Relaxed surfaces of NaCaP (P-62m)

Miller indices refer to the conventional cell with roughly a = 7.3 Å, c = 4.4 Å. A slab's termination, or an adsorbate's site, needn't be the most stable one. Unless it was free, the lattice is the bulk crystal's, which may come from another functional.

A (10-11) slab (18 Ca, 18 Na and 18 P atoms), relaxed in r2SCAN with the first 20 atoms held:
54
Lattice="8.5527 0 0 2.1655 13.3311 0 0 0 25.7342" pbc="T T F"
Na 8.304 6.077 11.081
Na 5.11 12.742 11.081
Ca 5.89 1.127 11.39
Ca 2.696 7.793 11.39
Na 0.607 1.291 11.953
Na 5.966 7.956 11.953
P 7.525 3.605 12.272
P 4.331 10.271 12.272
P 3.248 1.556 12.867
Ca 1.927 4.313 12.867
P 8.607 8.222 12.867
Ca 7.287 10.978 12.867
P 4.331 6.173 13.462
P 9.69 12.838 13.462
Na 5.11 3.448 13.781
Na 1.916 10.114 13.781
Ca 7.287 5.894 14.344
Ca 4.093 12.56 14.344
Na 5.11 0.449 14.653
Na 1.916 7.114 14.653
Na 2.722 11.437 7.381
Na 4.036 6.726 8.092
Ca 3.885 0.378 8.236
Ca 9.204 7.006 8.209
Na 7.062 0.334 8.268
P 2.43 9.146 8.8
P 5.528 2.537 8.879
P 1.134 0.388 9.082
P 6.526 7.183 9.207
Ca 8.24 3.276 9.44
Ca 5.185 9.801 9.484
P 2.089 5.232 9.872
P 7.483 11.877 9.873
Na 2.906 2.603 10.056
Na 8.333 9.258 10.055
Ca 5.173 4.871 10.615
Ca 1.975 11.514 10.723
Ca 4.858 8.779 15.023
Ca 7.997 2.139 15.112
Na 2.604 2.436 15.614
P 1.094 4.742 15.841
Na 8.022 9.131 15.752
P 6.481 11.408 15.881
Ca 4.153 5.225 16.236
Ca 9.503 12.076 16.313
P 5.361 2.549 16.502
P 2.291 9.113 16.683
P 1.047 0.39 16.852
P 6.404 6.955 16.94
Ca 3.793 0.402 17.504
Ca 9.148 6.909 17.522
Na 4.005 11.16 17.466
Na 7.256 4.158 17.646
Na 4.438 8.157 18.37

A (10-10) slab (6 Ca, 6 Na and 6 P atoms), relaxed in r2SCAN:
18
Lattice="4.3036 0 0 0 7.3911 0 0 0 26.715" pbc="T T F"
Ca 2.152 1.719 7.724
P 0 0.14 8.23
Na 0 4.779 8.324
P 2.152 3.73 9.974
Ca 2.152 6.725 10.166
Na 0 1.978 10.262
Na 0 4.627 11.61
P 0 0.004 12.381
Ca 2.152 2.173 12.819
Ca 2.152 5.868 13.896
P 0 3.699 14.334
Na 0 0.931 15.105
Ca 2.152 3.029 16.549
Na 0 5.674 16.453
P 2.152 0.034 16.741
Na 0 1.083 18.391
P 0 3.836 18.485
Ca 2.152 5.415 18.991

A (10-11) slab (9 Ca, 9 Na and 9 P atoms), relaxed in r2SCAN with the first 11 atoms held:
27
Lattice="7.3911 0 0 3.6956 7.7131 0 0 0 25.4254" pbc="T T F"
Ca 5.224 6.717 10.773
Na 1.803 2.401 11.081
Ca 8.919 5.798 11.39
Na 6.489 1.105 11.953
P 3.696 0.631 12.272
Ca 4.335 3.602 12.867
P 7.391 3.602 12.867
P 3.696 6.573 13.462
Na 6.489 6.098 13.781
Ca 1.528 1.405 14.344
Na 9.194 4.802 14.653
Na 5.609 7.402 7.368
Ca 8.723 3.647 8.193
Na 10.16 6.514 8.247
P 7.495 6.126 8.805
P 7.523 1.206 9.05
Ca 4.365 1.193 9.525
P 3.584 4.153 9.79
Na 6.325 3.762 10.067
Ca 5.254 0.422 15.259
Na 6.311 3.423 15.697
P 3.598 3.048 15.792
Ca 4.441 6.062 16.336
P 7.407 5.943 16.513
P 7.577 1.109 16.866
Ca 8.745 3.575 17.493
Na 2.972 0.648 17.656

A (11-21) slab (12 Ca, 12 Na and 12 P atoms), relaxed in r2SCAN with the first 18 atoms held:
36
Lattice="8.5527 0 0 -1.0282 8.4907 0 0 0 24.8666" pbc="T T F"
Na 1.386 1.564 10.314
P 3.248 3.665 10.347
Ca 6.734 7.599 10.832
Na 5.889 4.291 11.065
Na 3.552 6.362 11.065
Ca 4.569 1.164 11.507
Ca 0.607 4.676 11.507
P 7.525 2.057 11.749
P 1.137 7.717 11.749
Na 3.552 4.008 13.117
P 5.414 6.109 13.151
Ca 1.375 1.552 13.636
Na 6.745 0.315 13.869
Na -0.498 6.734 13.869
Ca 6.734 3.608 14.311
Ca 2.772 7.119 14.311
P 4.331 1.67 14.553
P 1.137 4.5 14.553
Na 6.684 7.542 7.094
P 0.859 0.97 7.736
Na 3.559 1.589 7.922
Na 1.15 3.724 7.922
Ca 4.732 5.34 8.445
Ca 7.091 2.047 8.889
P 7.49 5.208 8.879
Ca 1.18 7.286 8.889
P 4.27 8.062 8.879
P 0.116 0.131 15.955
Ca 3.776 4.261 16.309
Na 5.801 6.546 16.53
Na 2.679 0.641 16.838
Na 0.314 2.736 16.838
Ca 5.965 1.119 16.935
Ca 0.393 6.056 16.935
P 6.482 3.927 17.124
P 3.12 6.907 17.124

A (20-21) slab (12 Ca, 12 Na and 12 P atoms), relaxed in r2SCAN with the first 15 atoms held:
36
Lattice="7.3911 0 0 3.6956 10.7263 0 0 0 24.4525" pbc="T T F"
Na 6.489 5.975 10.491
Ca 4.335 8.633 10.522
P 7.391 8.633 10.522
Na 2.794 0.566 10.553
Ca 5.224 2.94 10.966
P 3.696 5.633 10.95
Na 9.194 10.36 11.806
Ca 8.919 7.054 12.646
P 7.391 4.36 12.662
Ca 0.639 1.36 13.09
P 3.696 1.36 13.09
Na 2.794 4.019 13.121
Na 6.489 9.428 13.059
Ca 5.224 6.393 13.534
P 3.696 9.087 13.518
Na 6.1 2.604 7.153
Na 6.338 7.524 7.345
P 3.726 8.556 7.706
Ca 1.44 0.269 7.867
P 7.079 4.907 8.079
Ca 4.261 5.103 8.179
P 3.653 2.074 8.421
Ca 9.041 10.313 8.656
Na 9.048 6.911 8.906
Ca 1.381 3.538 9.872
P 7.376 0.948 10.219
Na 5.409 3.127 14.563
Ca 9.072 10.535 14.995
Ca 8.084 4.659 15.4
P 7.242 7.888 15.384
P 3.548 5.077 15.589
Ca 5.207 9.952 15.708
Na 9.904 7.514 15.946
P 7.469 1.645 15.961
Na 2.847 2.439 16.242
Na 5.49 6.337 17.083

A (0001) slab (18 Ca, 18 Na and 18 P atoms), relaxed in r2SCAN:
54
Lattice="7.3911 0 0 0 12.8018 0 0 0 27.9307" pbc="T T F"
Na 2.279 8.901 6.5
Na 5.325 6.696 7.122
Na 6.293 11.104 7.059
P 7.314 8.453 7.78
P 3.684 10.776 7.877
Ca 1.383 10.385 9.34
P 3.77 6.057 9.414
P 7.312 0.177 9.543
Ca 5.089 8.941 9.46
Ca 0.878 6.67 9.648
Ca 4.461 12.518 9.81
Ca 1.497 2.482 9.878
Ca 5.24 3.655 9.909
P 0.032 4.221 11.624
P 3.689 2.056 11.693
Na 2.813 4.822 11.749
Na 5.572 6.408 11.668
Na 2.9 8.001 11.756
Na 6.589 11.136 11.797
Na 1.827 12.665 11.792
Na 6.495 1.445 11.877
P 0.12 8.475 11.968
P 3.81 10.636 12.066
Ca 0.707 6.325 13.898
P 3.786 6.336 13.903
Ca 1.627 2.557 13.977
Ca 5.296 3.727 13.951
Ca 5.323 8.958 13.953
Ca 1.6 10.128 13.98
P 0.09 12.737 14.027
Ca 4.403 12.726 14.033
P 0.115 4.235 15.865
P 3.815 2.074 15.963
Na 2.894 4.735 16.134
Na 5.522 6.264 16.139
Na 2.8 7.846 16.053
Na 6.596 1.6 16.175
P 7.384 8.457 16.238
Na 6.509 11.223 16.182
Na 1.876 0.007 16.263
P 3.728 10.621 16.306
Ca 1.545 10.055 18.021
Ca 0.765 6.117 18.121
Ca 5.193 8.883 18.053
Ca 4.573 0.27 18.282
P 3.616 6.578 18.387
Ca 1.393 2.54 18.471
P 0.075 12.457 18.517
Ca 5.079 3.984 18.591
P 7.379 4.375 20.053
P 3.618 2.052 20.151
Na 1.63 0.295 20.808
Na 2.597 4.703 20.872
Na 5.975 2.5 21.43
